Relaxed structures: Cmcm LaRh(010) on P4/mmm NbRu(101)

5 cells of LaRh(010) on 6 of NbRu(101), with [10-2] along [010]; the film is strained by +2.8% and −0.5% in the plane and −1.6% along its normal. The learned potential PET-MAD placed the film on the substrate, for up to three pairs of terminations. DFT then relaxed up to 6 Å on each side of the interface, with the rest of the substrate held and the rest of the film rigid, and the same atoms of each slab alone.

The interface (20 La, 36 Nb, 20 Rh and 36 Ru atoms), relaxed in r2SCAN+rVV10:
112
Lattice="9.1159 0 0 0 9.118 0 0 0 35.84" pbc="T T F"
Nb 0.001 3.106 6.764
Nb 3.039 3.106 6.764
Nb 6.078 3.106 6.764
Nb 0.001 7.665 6.764
Nb 3.039 7.665 6.764
Nb 6.078 7.665 6.764
Ru 1.526 0.832 6.997
Ru 4.564 0.832 6.997
Ru 7.603 0.832 6.997
Ru 1.526 5.391 6.997
Ru 4.564 5.391 6.997
Ru 7.603 5.391 6.997
Ru 1.518 3.11 8.98
Ru 4.557 3.11 8.98
Ru 7.595 3.11 8.98
Ru 1.518 7.669 8.98
Ru 4.557 7.669 8.98
Ru 7.595 7.669 8.98
Nb 0.002 0.823 9.068
Nb 3.041 0.823 9.068
Nb 6.08 0.823 9.068
Nb 0.002 5.382 9.068
Nb 3.041 5.382 9.068
Nb 6.08 5.382 9.068
Ru 1.519 0.763 11.312
Ru 4.558 0.763 11.312
Ru 7.597 0.763 11.312
Nb 0 3.042 11.312
Nb 3.039 3.042 11.312
Nb 6.077 3.042 11.312
Ru 1.519 5.322 11.312
Ru 4.558 5.322 11.312
Ru 7.597 5.322 11.312
Nb 0 7.601 11.312
Nb 3.039 7.601 11.312
Nb 6.077 7.601 11.312
Nb 6.077 0.2 13.444
Nb 0 0.205 13.464
Nb 3.042 0.216 13.473
Nb 0 4.758 13.452
Nb 3.036 4.751 13.461
Nb 6.074 4.757 13.465
Ru 4.548 2.442 13.714
Ru 7.594 2.446 13.707
Ru 1.535 2.459 13.713
Ru 1.515 7.002 13.691
Ru 4.561 7.014 13.697
Ru 7.597 7.011 13.688
Ru 7.603 0.139 15.83
Ru 1.532 0.156 15.801
Nb 0.025 2.438 15.802
Nb 6.061 2.457 15.81
Ru 4.563 4.71 15.811
Ru 7.581 4.742 15.812
Nb 3.034 6.996 15.777
Nb 6.088 6.994 15.812
Nb 9.105 7.002 15.807
Ru 4.551 0.177 15.856
Nb 3.043 2.454 15.875
Ru 1.521 4.712 15.873
Ru 7.599 2.469 17.788
Ru 4.544 6.961 17.833
Ru 7.594 6.942 17.938
Ru 1.526 7.138 17.889
Ru 1.509 2.232 17.982
Ru 4.562 2.606 17.959
Nb 3.169 0.126 18.133
Nb 9.109 0.137 18.117
Nb 9.102 4.655 18.111
Nb 2.969 4.8 18.141
Nb 6.107 0.231 18.181
Nb 6.127 4.748 18.274
Rh 1.407 3.938 20.197
Rh 2.759 6.498 20.249
Rh 7.67 8.828 20.335
Rh 4.969 0.997 20.367
La 7.865 2.533 20.615
La 0.029 6.512 20.722
La 5.29 7.271 20.667
La 1.965 0.616 20.86
La 4.114 3.605 20.862
Rh 6.663 4.882 21.016
Rh 6.42 0.552 22.874
Rh 2.351 2.51 22.897
Rh 8.702 4.058 22.985
Rh 1.184 7.894 23.149
Rh 4.882 5.877 23.184
La 2.077 5.213 23.564
La 5.747 3.205 23.746
La 7.459 6.931 23.728
La 3.887 8.791 23.691
La 0.037 1.364 23.797
La 6.582 0.534 26.184
La 2.936 2.358 26.184
La 8.405 4.182 26.184
La 4.759 6.005 26.184
La 1.112 7.829 26.184
Rh 0.202 1.449 26.71
Rh 5.672 3.272 26.71
Rh 2.025 5.096 26.71
Rh 7.495 6.92 26.71
Rh 3.848 8.743 26.71
Rh 2.03 0.539 28.685
Rh 7.499 2.363 28.685
Rh 3.853 4.187 28.685
Rh 0.206 6.01 28.685
Rh 5.676 7.834 28.685
La 4.761 1.45 29.261
La 1.115 3.273 29.261
La 6.584 5.097 29.261
La 2.938 6.92 29.261
La 8.407 8.744 29.261

The strained slab of Cmcm LaRh(010) alone (20 La and 20 Rh atoms), relaxed in r2SCAN+rVV10:
40
Lattice="9.1159 0 0 0 9.118 0 0 0 21.6" pbc="T T F"
La 2.036 0.475 6.364
La 7.48 2.358 6.393
La 3.885 4.196 6.36
La 0.251 5.948 6.393
La 5.665 7.891 6.376
Rh 4.7 1.309 7.024
Rh 1.208 3.493 7.026
Rh 6.515 4.893 7.005
Rh 3.008 6.993 7.04
Rh 8.456 8.824 7.011
Rh 2.935 2.356 8.921
Rh 4.806 6.004 8.936
Rh 1.112 7.813 8.943
Rh 6.599 0.532 8.955
Rh 8.405 4.181 8.958
La 0.228 1.462 9.529
La 5.666 3.238 9.547
La 2.056 5.111 9.548
La 7.505 6.906 9.526
La 3.856 8.729 9.55
La 6.596 0.526 12.014
La 2.95 2.35 12.014
La 8.42 4.174 12.014
La 4.773 5.997 12.014
La 1.127 7.821 12.014
Rh 0.217 1.441 12.539
Rh 5.686 3.264 12.539
Rh 2.04 5.088 12.539
Rh 7.509 6.912 12.539
Rh 3.863 8.735 12.539
Rh 2.044 0.531 14.514
Rh 7.513 2.355 14.514
Rh 3.867 4.179 14.514
Rh 0.221 6.002 14.514
Rh 5.69 7.826 14.514
La 4.776 1.442 15.09
La 1.129 3.265 15.09
La 6.599 5.089 15.09
La 2.952 6.912 15.09
La 8.422 8.736 15.09
